Relaxed structures: Cmc21 Si2N2O(110) on R3m Sb2TeSe2(0001)

4 cells of Si2N2O(110) on 7 of Sb2TeSe2(0001), with [1-14] along [41-50]; the film is strained by +4.3% and −2.8% in the plane and −1.3% along its normal. The learned potential PET-MAD placed the film on the substrate, for up to three pairs of terminations. DFT then relaxed up to 6 Å on each side of the interface, with the rest of the substrate held and the rest of the film rigid, and the same atoms of each slab alone.

The interface (64 N, 32 O, 42 Sb, 42 Se, 64 Si and 21 Te atoms), relaxed in r2SCAN+rVV10:
265
Lattice="-2.0567 10.6871 0 -8.227 -7.1247 0 0 0 60.48" pbc="T T F"
Se -8.222 -4.75 7.179
Se -6.165 -1.188 7.179
Se -2.052 -1.188 7.179
Se -8.222 2.375 7.179
Se -4.108 2.375 7.179
Se -6.165 5.937 7.179
Se -2.052 5.937 7.179
Sb -6.168 -3.563 8.675
Sb -8.225 0 8.675
Sb -4.111 0 8.675
Sb -10.281 3.562 8.675
Sb -6.168 3.562 8.675
Sb -2.054 3.562 8.675
Sb -4.111 7.124 8.675
Se -8.221 -2.372 10.505
Se -4.108 -2.373 10.505
Se -6.165 1.19 10.505
Se -2.051 1.19 10.505
Se -8.221 4.752 10.505
Se -4.108 4.752 10.505
Se -2.051 8.315 10.505
Sb -8.227 -4.75 12.354
Sb -6.17 -1.188 12.354
Sb -2.057 -1.188 12.354
Sb -8.227 2.375 12.354
Sb -4.114 2.375 12.354
Sb -6.17 5.937 12.354
Sb -2.057 5.937 12.354
Te -6.17 -3.562 14.124
Te -8.227 0 14.124
Te -4.114 0 14.124
Te 0 0 14.124
Te -6.17 3.562 14.124
Te -2.057 3.562 14.124
Te -4.114 7.125 14.124
Se -8.227 -2.375 17.112
Se -4.114 -2.375 17.112
Se -6.17 1.187 17.112
Se -2.057 1.188 17.112
Se -8.227 4.75 17.112
Se -4.114 4.75 17.112
Se -2.057 8.312 17.112
Sb -8.227 -4.75 18.619
Sb -6.17 -1.188 18.619
Sb -2.057 -1.188 18.619
Sb -8.227 2.375 18.619
Sb -4.114 2.375 18.619
Sb -6.17 5.937 18.619
Sb -2.057 5.937 18.619
Se -6.17 -3.562 20.425
Se -8.227 0 20.425
Se -4.114 0 20.425
Se 0 0 20.425
Se -6.17 3.562 20.425
Se -2.057 3.562 20.425
Se -4.114 7.125 20.425
Sb -8.227 -2.375 22.273
Sb -4.114 -2.375 22.273
Sb -6.17 1.187 22.273
Sb -2.057 1.188 22.273
Sb -8.227 4.75 22.273
Sb -4.114 4.75 22.273
Sb -2.057 8.312 22.273
Te -8.227 -4.75 24.042
Te -6.17 -1.188 24.042
Te -2.057 -1.188 24.042
Te -8.227 2.375 24.042
Te -4.114 2.375 24.042
Te -6.17 5.937 24.042
Te -2.057 5.937 24.042
Se -6.17 -3.562 27.031
Se -8.227 0 27.031
Se -4.114 0 27.031
Se 0 0 27.031
Se -6.17 3.562 27.031
Se -2.057 3.562 27.031
Se -4.114 7.125 27.031
Sb -8.227 -2.375 28.537
Sb -4.114 -2.375 28.537
Sb -6.17 1.187 28.537
Sb -2.057 1.188 28.537
Sb -8.227 4.75 28.537
Sb -4.114 4.75 28.537
Sb -2.057 8.312 28.537
Se -2.06 -1.191 30.337
Se -4.138 2.314 30.309
Se -2.041 5.934 30.294
Se -8.275 -4.705 30.395
Se -8.182 2.397 30.377
Se -6.124 5.926 30.447
Se -6.281 -1.15 30.458
Sb -8.217 -0.094 32.014
Sb -1.975 3.503 32.021
Sb -4.013 -0.016 32.207
Sb -6.275 3.623 32.217
Sb -6.125 -3.64 32.303
Sb -4.154 7.166 32.546
Sb -2.073 10.62 32.453
Te -8.293 -2.413 33.838
Te -6.186 1.048 33.876
Te -2.083 1.285 33.976
Te -4.185 -2.365 34.118
Te -8.246 4.7 34.124
Te -4.146 4.685 34.069
Te -2.229 8.434 34.37
N -7.891 -6.454 36.345
N -6.38 -1.961 36.364
N -4.821 2.562 36.358
N -3.257 6.975 36.395
Si -5.69 1.205 36.567
Si -4.139 5.603 36.55
Si -2.58 9.979 36.566
Si -7.242 -3.242 36.829
O -2.119 -0.583 36.892
O -7.276 1.22 36.943
O -5.735 5.698 36.895
O -8.838 -3.269 36.971
N -4.793 -0.003 37.408
N -6.357 -4.496 37.513
N -3.282 4.462 37.513
N -1.726 8.886 37.578
Si -7.162 -6.007 37.791
Si -5.582 -1.486 37.77
Si -4.067 2.953 37.796
Si -2.519 7.385 37.846
Si -3.149 0.159 37.961
Si -8.299 1.933 38.028
Si -1.657 4.615 38.037
Si -6.747 6.39 37.997
N -4.366 -2.645 38.298
N -2.821 1.804 38.293
N -7.958 3.58 38.319
N -1.272 6.246 38.336
O -8.33 -5.775 38.939
O -6.753 -1.302 38.942
O -5.224 3.137 38.973
O -3.7 7.573 38.987
Si -3.039 -2.373 39.405
Si -8.157 -0.597 39.414
Si -1.499 2.066 39.4
Si -6.623 3.858 39.409
N -2.912 -0.667 39.459
N -8.02 1.1 39.498
N -1.364 3.769 39.494
N -6.487 5.564 39.477
N -3.462 -2.967 40.965
N -8.581 -1.206 40.964
Si -2.837 0.046 41.028
N -1.907 1.471 40.961
Si -7.973 1.834 41.045
N -7.052 3.263 40.966
Si -1.292 4.5 41.044
Si -6.433 6.286 41.037
O -5.907 -4.144 41.547
O -4.365 0.309 41.547
O -9.507 2.09 41.547
O -2.822 4.762 41.547
N -8.633 -3.672 42.106
N -1.948 -1 42.106
N -7.09 0.781 42.106
N -5.548 5.234 42.106
Si -7.865 -0.704 42.446
Si -1.181 1.968 42.446
Si -6.322 3.749 42.446
Si -4.78 8.202 42.446
Si -6.981 -3.503 42.604
Si -5.439 0.95 42.604
Si -3.896 5.403 42.604
Si -2.353 9.856 42.604
N -8.211 -6.31 42.941
N -6.669 -1.857 42.941
N -5.126 2.596 42.941
N -3.583 7.049 42.941
O -3.955 -2.322 43.513
O -9.097 -0.541 43.513
O -2.413 2.13 43.513
O -7.554 3.912 43.513
Si -5.33 -1.584 44.014
Si -3.787 2.869 44.014
Si -8.929 4.65 44.014
Si -2.245 7.322 44.014
N -6.732 -4.341 44.089
N -5.189 0.112 44.089
N -3.647 4.565 44.089
N -2.104 9.018 44.089
Si -6.669 -3.612 45.642
N -5.736 -2.188 45.567
Si -5.126 0.841 45.642
N -4.193 2.265 45.567
N -9.335 4.046 45.567
Si -3.584 5.294 45.642
N -2.651 6.718 45.567
Si -2.041 9.747 45.642
O -8.203 -3.349 46.155
O -1.519 -0.677 46.155
O -6.661 1.104 46.155
O -5.118 5.557 46.155
N -5.787 -4.657 46.714
N -4.244 -0.205 46.714
N -9.386 1.577 46.714
N -2.702 4.248 46.714
Si -5.019 -1.69 47.054
Si -3.477 2.764 47.054
Si -8.618 4.545 47.054
Si -1.934 7.216 47.054
Si -2.593 -0.036 47.212
Si -7.735 1.745 47.212
Si -1.05 4.417 47.212
Si -6.192 6.198 47.212
N -3.823 -2.843 47.549
N -8.965 -1.062 47.549
N -2.28 1.61 47.549
N -7.422 3.391 47.549
O -7.794 -5.98 48.121
O -6.251 -1.527 48.121
O -4.708 2.926 48.121
O -3.166 7.379 48.121
Si -7.622 -0.786 48.617
Si -0.938 1.885 48.617
Si -6.08 3.667 48.617
Si -4.537 8.12 48.617
N -2.32 -0.875 48.692
N -7.462 0.906 48.692
N -0.778 3.578 48.692
N -5.92 5.359 48.692
Si -8.956 -2.823 50.248
N -8.025 -1.391 50.173
Si -2.272 -0.151 50.248
N -1.341 1.28 50.173
Si -7.414 1.63 50.248
N -6.483 3.062 50.173
Si -5.871 6.083 50.248
N -4.94 7.514 50.173
O -5.361 -4.324 50.706
O -3.819 0.129 50.706
O -8.96 1.91 50.706
O -2.276 4.582 50.706
N -8.069 -3.861 51.336
N -1.385 -1.189 51.336
N -6.527 0.592 51.336
N -4.984 5.045 51.336
Si -7.27 -0.914 51.64
Si -0.586 1.758 51.64
Si -5.728 3.539 51.64
Si -4.185 7.992 51.64
Si -6.4 -3.74 51.878
Si -4.857 0.713 51.878
Si -9.999 2.494 51.878
Si -3.315 5.165 51.878
N -7.617 -6.525 52.111
N -6.075 -2.072 52.111
N -4.532 2.381 52.111
N -2.99 6.834 52.111
O -3.389 -2.645 52.727
O -8.531 -0.864 52.727
O -1.847 1.808 52.727
O -6.989 3.589 52.727
Si -4.625 -1.628 52.847
Si -3.082 2.825 52.847
Si -8.224 4.606 52.847
Si -1.54 7.278 52.847
N -6.06 -4.548 53.303
N -4.517 -0.095 53.303
N -9.659 1.686 53.303
N -2.975 4.358 53.303

The strained slab of Cmc21 Si2N2O(110) alone (64 N, 32 O and 64 Si atoms), relaxed in r2SCAN+rVV10:
160
Lattice="-2.0567 10.6871 0 -8.227 -7.1247 0 0 0 30.24" pbc="T T F"
N -7.955 -6.397 6.653
N -6.412 -1.944 6.653
N -4.869 2.509 6.654
N -3.327 6.962 6.654
Si -7.271 -3.224 7.09
Si -5.728 1.229 7.09
Si -4.186 5.682 7.09
Si -2.643 10.135 7.09
O -8.871 -3.259 7.212
O -2.186 -0.588 7.212
O -7.328 1.194 7.212
O -5.786 5.647 7.212
N -6.394 -4.468 7.819
N -4.852 -0.015 7.819
N -3.309 4.439 7.819
N -1.767 8.891 7.819
Si -7.178 -5.975 8.071
Si -5.636 -1.522 8.071
Si -4.093 2.931 8.071
Si -2.551 7.384 8.071
Si -3.2 0.158 8.302
Si -8.342 1.94 8.302
Si -1.657 4.611 8.302
Si -6.8 6.393 8.303
N -4.39 -2.653 8.603
N -2.847 1.8 8.603
N -7.989 3.581 8.603
N -1.305 6.253 8.603
O -8.341 -5.779 9.255
O -6.798 -1.326 9.255
O -5.256 3.127 9.255
O -3.713 7.58 9.255
Si -3.055 -2.382 9.699
Si -8.197 -0.601 9.699
Si -1.512 2.071 9.699
Si -6.654 3.852 9.699
N -2.912 -0.678 9.772
N -8.053 1.103 9.772
N -1.369 3.775 9.773
N -6.511 5.556 9.772
N -3.47 -2.979 11.256
N -8.612 -1.198 11.256
Si -2.85 0.045 11.332
N -1.928 1.474 11.256
Si -7.992 1.826 11.332
N -7.07 3.255 11.256
Si -1.308 4.498 11.332
Si -6.45 6.279 11.332
O -5.924 -4.149 11.839
O -4.381 0.304 11.839
O -9.523 2.085 11.839
O -2.839 4.757 11.839
N -8.649 -3.676 12.398
N -1.965 -1.004 12.398
N -7.107 0.777 12.398
N -5.564 5.23 12.398
Si -7.881 -0.708 12.737
Si -1.197 1.964 12.737
Si -6.339 3.745 12.737
Si -4.796 8.198 12.737
Si -6.998 -3.508 12.895
Si -5.455 0.945 12.895
Si -3.912 5.398 12.895
Si -2.37 9.851 12.895
N -8.227 -6.315 13.233
N -6.685 -1.862 13.233
N -5.142 2.591 13.233
N -3.6 7.044 13.233
O -3.971 -2.327 13.804
O -9.113 -0.546 13.804
O -2.429 2.126 13.804
O -7.571 3.907 13.804
Si -5.346 -1.588 14.306
Si -3.804 2.865 14.306
Si -8.945 4.646 14.306
Si -2.261 7.318 14.306
N -6.748 -4.345 14.38
N -5.206 0.108 14.38
N -3.663 4.561 14.38
N -2.121 9.014 14.38
Si -6.685 -3.617 15.933
N -5.752 -2.193 15.859
Si -5.143 0.836 15.933
N -4.209 2.26 15.859
N -9.351 4.041 15.859
Si -3.6 5.289 15.933
N -2.667 6.713 15.859
Si -2.058 9.742 15.933
O -8.22 -3.354 16.447
O -1.535 -0.682 16.447
O -6.677 1.099 16.447
O -5.134 5.552 16.447
N -5.803 -4.662 17.006
N -4.261 -0.209 17.006
N -9.403 1.572 17.006
N -2.718 4.244 17.006
Si -5.035 -1.694 17.345
Si -3.493 2.759 17.345
Si -8.635 4.54 17.345
Si -1.95 7.212 17.345
Si -2.609 -0.04 17.504
Si -7.751 1.741 17.504
Si -1.067 4.412 17.504
Si -6.208 6.194 17.504
N -3.839 -2.848 17.84
N -8.981 -1.067 17.84
N -2.296 1.605 17.84
N -7.438 3.386 17.84
O -7.81 -5.985 18.412
O -6.267 -1.532 18.412
O -4.725 2.921 18.412
O -3.182 7.374 18.412
Si -7.639 -0.791 18.908
Si -0.954 1.881 18.908
Si -6.096 3.662 18.908
Si -4.554 8.115 18.908
N -2.337 -0.88 18.983
N -7.478 0.901 18.983
N -0.794 3.573 18.983
N -5.936 5.354 18.983
Si -8.972 -2.828 20.54
N -8.042 -1.396 20.464
Si -2.288 -0.156 20.54
N -1.357 1.276 20.464
Si -7.43 1.625 20.54
N -6.499 3.057 20.464
Si -5.887 6.078 20.54
N -4.957 7.51 20.464
O -5.378 -4.329 20.997
O -3.835 0.124 20.997
O -8.977 1.905 20.997
O -2.292 4.577 20.997
N -8.086 -3.865 21.628
N -1.401 -1.194 21.628
N -6.543 0.588 21.628
N -5 5.041 21.628
Si -7.287 -0.919 21.931
Si -0.602 1.753 21.931
Si -5.744 3.534 21.931
Si -4.202 7.987 21.931
Si -6.416 -3.745 22.17
Si -4.874 0.708 22.17
Si -10.015 2.489 22.17
Si -3.331 5.161 22.17
N -7.634 -6.529 22.403
N -6.091 -2.076 22.403
N -4.548 2.377 22.403
N -3.006 6.83 22.403
O -3.406 -2.65 23.018
O -8.547 -0.869 23.018
O -1.863 1.803 23.018
O -7.005 3.584 23.018
Si -4.641 -1.633 23.138
Si -3.098 2.82 23.138
Si -8.24 4.601 23.138
Si -1.556 7.273 23.138
N -6.076 -4.553 23.595
N -4.534 -0.1 23.595
N -9.675 1.682 23.595
N -2.991 4.353 23.595
